Relaxed crystal structures

Bi3ScO6 (R-3), relaxed in r2SCAN:
{"group": "R-3", "cell": {"a": 14.997, "c": 9.825}, "sites": [["Sc", "3b", 0, 0, 0.5], ["Sc", "9d", 0.5, 0, 0.5], ["Bi", "18f", 0.1152, 0.1875, 0.1321], ["Bi", "18f", 0.7648, 0.9902, 0.4704], ["O", "18f", 0.8996, 0.0465, 0.6029], ["O", "18f", 0.1566, 0.5944, 0.5728], ["O", "18f", 0.5066, 0.983, 0.2803], ["O", "18f", 0.3932, 0.343, 0.5333]]}

Bi3ScO6 (Cc), no spin, relaxed in r2SCAN:
{"group": "Ia", "cell": {"a": 11.061, "b": 10.803, "c": 10.876, "beta": 90}, "sites": [["Bi", "4a", 0.015, 0.731, 0], ["Bi", "4a", -0.0395, 0.2726, 0.0484], ["Bi", "4a", 0.0241, 1.0313, 0.2786], ["Bi", "4a", 0.9716, 0.5256, 0.2879], ["Bi", "4a", 0.2275, 1.012, 0.0299], ["Bi", "4a", 0.734, 0.5265, 0.0317], ["Sc", "4a", 0.2345, 0.7899, 0.2586], ["Sc", "4a", 0.7791, 0.7738, 0.3054], ["O", "4a", 0.099, 0.8863, 0.142], ["O", "4a", 0.864, 0.6479, 0.1896], ["O", "4a", 0.0997, 0.8318, 0.8382], ["O", "4a", 0.8969, 0.6068, 0.8725], ["O", "4a", 0.139, 0.1814, 0.4158], ["O", "4a", 0.8754, 0.2092, 0.3792], ["O", "4a", 0.0511, 0.0323, 0.6135], ["O", "4a", 0.8496, 0.4096, 0.6343], ["O", "4a", 0.152, 0.9135, 0.387], ["O", "4a", 0.8655, 0.6502, 0.445], ["O", "4a", 0.1894, 0.1364, 0.1688], ["O", "4a", 0.801, 0.3498, 0.1446]]}

Bi2TiO5 (Cmc21), relaxed in r2SCAN:
{"group": "Cmc2_1", "cell": {"a": 17.545, "b": 5.045, "c": 5.448}, "sites": [["Bi", "8b", 0.1631, 0.2267, 0], ["Ti", "4a", 0, 0.1353, 0.5651], ["O", "4a", 0, 0.463, 0.5882], ["O", "8b", 0.0736, 0.0178, 0.3103], ["O", "8b", 0.2113, 0.1294, 0.6393]]}

Bi2TiO5 (P21), no spin, relaxed in r2SCAN:
{"group": "P2_1", "cell": {"a": 5.442, "b": 5.349, "c": 9.43, "beta": 112.01}, "sites": [["Bi", "2a", 0.3613, 0, 0.3362], ["Bi", "2a", 0.079, 0.0014, 0.6781], ["Ti", "2a", 0.1373, 0.5588, 0.0243], ["O", "2a", 0.4717, 0.5685, 0.1026], ["O", "2a", 0.03, 0.3073, 0.1397], ["O", "2a", 0.9832, 0.3064, 0.8608], ["O", "2a", 0.3311, 0.6387, 0.4271], ["O", "2a", 0.9182, 0.6342, 0.5764]]}
